Relaxed point defects in BGaAs2 (Pna21)

Each is one defect in a periodic cell, named by the atoms that it adds and removes. Nearby atoms may have rearranged, and its site needn't be the most stable one. Unless it was free, the lattice is the bulk crystal's, which may come from another functional.

One interstitial H atom (As32B16Ga16H, charge +1), loosely relaxed in r2SCAN:
65
Lattice="-6.3107 -7.3961 6.0748 6.3107 -7.3961 6.0748 -6.3107 7.3961 6.0748" pbc="T T T"
As 0.717 -2.614 2.432
As -2.441 -1.086 2.434
B -0.43 -0.969 3.029
As -3.529 -2.939 5.134
As -0.37 -0.745 5.142
As -3.859 -6.283 5.473
As 2.442 -6.288 5.469
As -0.71 -4.785 5.474
As -3.873 1.109 5.481
B 3.588 -4.626 6.048
Ga -5.767 -2.786 6.031
B -5.867 -6.456 6.054
B 0.44 -6.443 6.068
B -2.714 -4.617 6.065
Ga 0.555 -2.778 6.084
Ga -2.596 -0.9 6.072
B -5.878 0.949 6.064
B -2.735 2.771 6.091
Ga -5.76 4.618 6.078
As 3.45 -4.418 8.148
As -5.901 -6.717 8.152
As 0.359 -6.644 8.174
As -2.774 -4.405 8.172
As -5.929 0.78 8.175
As -2.775 2.978 8.193
As 0.706 -9.984 8.499
As -2.456 -8.469 8.515
As 0.716 -2.58 8.513
As -5.467 -2.378 8.456
As -8.746 -1.085 8.51
As -2.385 -1.039 8.502
B -3.595 -10.138 9.108
B 2.715 -10.141 9.097
B -0.449 -8.322 9.1
Ga 2.566 -6.49 9.128
Ga -3.694 -6.44 9.133
Ga -0.546 -4.597 9.119
B -3.499 -2.687 9.108
B -6.756 -0.874 9.127
B -0.4 -0.909 9.108
Ga -3.7 0.941 9.119
Ga -6.865 2.8 9.126
Ga -7.157 -5.007 9.204
H -5.97 -3.619 9.19
As -3.535 -10.335 11.212
As -0.387 -8.126 11.211
As -9.843 -2.944 11.225
As -3.522 -2.931 11.21
As -6.7 -0.722 11.225
As -0.373 -0.735 11.212
As -0.712 -4.785 11.541
As -0.712 -12.191 11.559
As -3.864 -6.28 11.553
As -7.037 -4.808 11.597
B -2.712 -4.617 12.138
Ga -5.751 -2.76 12.134
Ga -2.607 -8.3 12.156
B -5.861 -6.466 12.158
Ga -8.925 -0.903 12.163
Ga -2.599 -0.895 12.157
As -2.77 -4.419 14.248
As -5.901 -6.633 14.263
B -3.594 -10.128 15.197
Ga -3.682 -6.456 15.196
Ga -6.853 -4.602 15.193

One interstitial H atom (As32B16Ga16H, charge -1), loosely relaxed in r2SCAN:
65
Lattice="-6.3107 -7.3961 6.0748 6.3107 -7.3961 6.0748 -6.3107 7.3961 6.0748" pbc="T T T"
As 0.75 -2.661 2.411
As -2.476 -1.126 2.432
B -0.746 -1.655 3.43
H -1.239 -2.602 4.022
As -3.546 -2.926 5.102
As -0.372 -0.746 5.241
As -3.82 -6.247 5.413
As -0.668 -4.774 5.443
As -3.847 1.121 5.445
As 2.468 -6.286 5.462
B 0.456 -6.447 6.049
B -5.81 -6.325 5.999
B -2.682 -4.595 6.025
B 3.612 -4.61 6.045
B -5.857 0.966 6.034
B -2.693 2.781 6.033
Ga 0.588 -2.773 6.115
Ga -5.75 -2.743 6.059
Ga -2.611 -0.901 6.094
Ga -5.753 4.675 6.058
As -5.994 -6.648 8.04
As -2.757 -4.423 8.145
As -5.923 0.721 8.141
As -2.766 2.952 8.143
As 0.408 -6.64 8.16
As 3.574 -4.414 8.159
As 0.662 -9.993 8.466
As -2.456 -8.453 8.489
As -5.578 -2.576 8.483
As 0.732 -2.599 8.52
As -8.743 -1.088 8.475
As -2.438 -1.074 8.507
Ga -3.81 -6.444 9.032
Ga -6.782 -4.625 9.03
B -3.563 -10.153 9.08
B 2.642 -10.151 9.056
B -0.445 -8.304 9.071
Ga 2.648 -6.462 9.09
Ga -0.542 -4.608 9.097
B -3.572 -2.74 9.079
B -6.737 -0.937 9.073
B -0.42 -0.918 9.08
Ga -3.707 0.928 9.104
Ga -6.819 2.745 9.079
As -3.518 -10.33 11.192
As -0.369 -8.104 11.181
As -9.831 -2.934 11.2
As -3.509 -2.926 11.193
As -6.681 -0.722 11.185
As -0.332 -0.659 11.182
As -0.702 -12.126 11.48
As -3.864 -6.271 11.489
As -6.999 -4.771 11.483
As -0.697 -4.758 11.526
Ga -2.597 -8.28 12.115
B -5.853 -6.411 12.119
B -2.708 -4.617 12.11
Ga -5.751 -2.762 12.111
Ga -8.907 -0.884 12.132
Ga -2.544 -0.897 12.152
As -5.905 -6.629 14.227
As -2.761 -4.416 14.219
Ga -3.669 -6.455 15.147
Ga -6.872 -4.603 15.145
B -3.574 -10.143 15.164

One interstitial H atom (As32B16Ga16H, atomic moments summing to 0.5 μB), loosely relaxed in r2SCAN:
65
Lattice="-6.3107 -7.3961 6.0748 6.3107 -7.3961 6.0748 -6.3107 7.3961 6.0748" pbc="T T T"
As -2.446 -1.094 2.437
As 0.711 -2.619 2.451
B -0.433 -0.986 3.038
As -3.523 -2.942 5.126
As -0.376 -0.745 5.15
As -3.864 -6.287 5.481
As 2.443 -6.291 5.476
As -0.716 -4.788 5.477
As -3.878 1.105 5.491
Ga -5.746 -2.74 6.027
B -5.871 -6.463 6.077
B 0.436 -6.447 6.072
B -2.721 -4.62 6.073
B 3.588 -4.628 6.072
Ga 0.544 -2.78 6.092
Ga -2.605 -0.905 6.089
B -5.884 0.952 6.066
B -2.738 2.766 6.111
Ga -5.761 4.623 6.096
As -5.933 -6.741 8.172
As 0.362 -6.642 8.178
As -2.793 -4.409 8.182
As 3.464 -4.44 8.172
As -5.929 0.796 8.179
As -2.779 2.973 8.213
As -5.392 -2.236 8.369
As 0.7 -9.984 8.493
As -2.465 -8.475 8.519
As 0.725 -2.582 8.521
As -8.738 -1.095 8.515
As -2.364 -1.048 8.516
H -5.992 -3.701 8.895
B -3.6 -10.142 9.125
B 2.71 -10.147 9.093
B -0.456 -8.319 9.09
Ga -3.728 -6.45 9.126
Ga 2.575 -6.484 9.135
Ga -0.556 -4.594 9.12
B -3.502 -2.679 9.11
B -6.739 -0.863 9.119
B -0.384 -0.904 9.117
Ga -3.7 0.928 9.123
Ga -6.86 2.804 9.122
Ga -7.058 -4.924 9.188
As -3.539 -10.339 11.231
As -0.392 -8.115 11.198
As -9.845 -2.951 11.233
As -3.541 -2.935 11.21
As -6.695 -0.727 11.22
As -0.37 -0.734 11.221
As -0.715 -4.776 11.55
As -0.702 -12.178 11.594
As -3.87 -6.282 11.554
As -7.06 -4.831 11.589
B -2.721 -4.617 12.141
Ga -5.781 -2.792 12.12
Ga -2.605 -8.299 12.16
B -5.87 -6.46 12.167
Ga -8.922 -0.908 12.163
Ga -2.603 -0.904 12.158
As -5.893 -6.623 14.275
As -2.774 -4.421 14.251
B -3.584 -10.15 15.198
Ga -3.674 -6.461 15.201
Ga -6.856 -4.599 15.219
